Relaxed structures: Fm-3m Ca(110) on P4/mmm MnIr(110)

2 cells of Ca(110) on 3 of MnIr(110), with [1-10] along [1-10]; the film is strained by −1.8% and −2.8% in the plane and +1.5% along its normal. The learned potential PET-MAD placed the film on the substrate, for up to three pairs of terminations. DFT then relaxed up to 6 Å on each side of the interface, with the rest of the substrate held and the rest of the film rigid, and the same atoms of each slab alone.

The interface (Ca12Ir18Mn18), relaxed in r2SCAN+rVV10:
48
Lattice="0 3.8584 0 -10.7946 0 0 0 0 35.84" pbc="T T F"
Ir -8.995 0 6.987
Ir -5.397 0 6.987
Ir -1.799 0 6.987
Mn -7.196 1.929 6.987
Mn -3.598 1.929 6.987
Mn 0 1.929 6.987
Mn -7.196 0 8.916
Mn -3.598 0 8.916
Mn 0 0 8.916
Ir -8.995 1.929 8.916
Ir -5.397 1.929 8.916
Ir -1.799 1.929 8.916
Ir -8.995 0 10.845
Ir -5.397 0 10.845
Ir -1.799 0 10.845
Mn -7.196 1.929 10.845
Mn -3.598 1.929 10.845
Mn 0 1.929 10.845
Mn -3.597 0 12.78
Mn -0.001 0.001 12.78
Ir -8.995 1.929 12.773
Ir -5.398 1.929 12.772
Ir -1.799 1.93 12.778
Mn -7.197 3.858 12.779
Ir -8.993 0 14.734
Ir -5.399 0 14.733
Ir -1.8 0.001 14.738
Mn -7.196 1.927 14.701
Mn -3.6 1.931 14.711
Mn 0.001 1.931 14.711
Mn -10.788 0.006 16.606
Mn -3.605 0.005 16.61
Mn -7.196 3.849 16.62
Ir -8.981 1.927 16.653
Ir -5.411 1.927 16.651
Ir -1.8 1.934 16.66
Ca -7.19 1.859 19.049
Ca -10.743 1.968 18.996
Ca -3.661 1.964 18.999
Ca -1.806 0.082 21.735
Ca -9.127 3.803 22.317
Ca -5.241 3.776 22.463
Ca -7.332 1.908 24.969
Ca -1.935 1.908 24.969
Ca -10.03 3.839 26.907
Ca -4.633 3.839 26.907
Ca -7.33 1.908 28.843
Ca -1.933 1.908 28.843

The strained slab of Fm-3m Ca(110) alone (Ca12), relaxed in r2SCAN+rVV10:
12
Lattice="0 3.8584 0 -10.7946 0 0 0 0 23.04" pbc="T T F"
Ca -10.194 0.025 6.553
Ca -4.457 0.028 6.555
Ca -7.327 1.951 8.448
Ca -1.928 1.952 8.658
Ca -9.985 0.015 10.5
Ca -4.668 0.014 10.499
Ca -7.327 1.937 12.528
Ca -1.93 1.937 12.528
Ca -10.025 0.009 14.466
Ca -4.628 0.009 14.466
Ca -7.325 1.937 16.403
Ca -1.927 1.937 16.403
